Relaxed crystal structures

Zn3Al2Si7Se4 (P-4m2), relaxed in r2SCAN:
{"group": "P-4m2", "cell": {"a": 3.954, "c": 22.434}, "sites": [["Si", "1a", 0, 0, 0], ["Si", "2g", 0, 0.5, 0.0594], ["Si", "2f", 0.5, 0.5, 0.1189], ["Si", "2g", 0.5, 0, 0.1781], ["Al", "2e", 0, 0, 0.2374], ["Se", "2g", 0, 0.5, 0.3074], ["Zn", "2f", 0.5, 0.5, 0.3717], ["Se", "2g", 0.5, 0, 0.4358], ["Zn", "1d", 0, 0, 0.5]]}

ZnGe2Se (R3m), relaxed in r2SCAN:
{"group": "R3m", "cell": {"a": 4.002, "c": 19.919}, "sites": [["Zn", "3a", 0, 0, 0], ["Ge", "3a", 0, 0, 0.1221], ["Ge", "3a", 0, 0, 0.4957], ["Se", "3a", 0, 0, 0.62]]}

ZnAlAsSe (P3m1), relaxed in r2SCAN:
{"group": "P3m1", "cell": {"a": 4.003, "c": 6.576}, "sites": [["Zn", "1b", "1/3", "2/3", 0], ["As", "1b", "1/3", "2/3", 0.3687], ["Al", "1c", "2/3", "1/3", 0.4874], ["Se", "1c", "2/3", "1/3", 0.86]]}
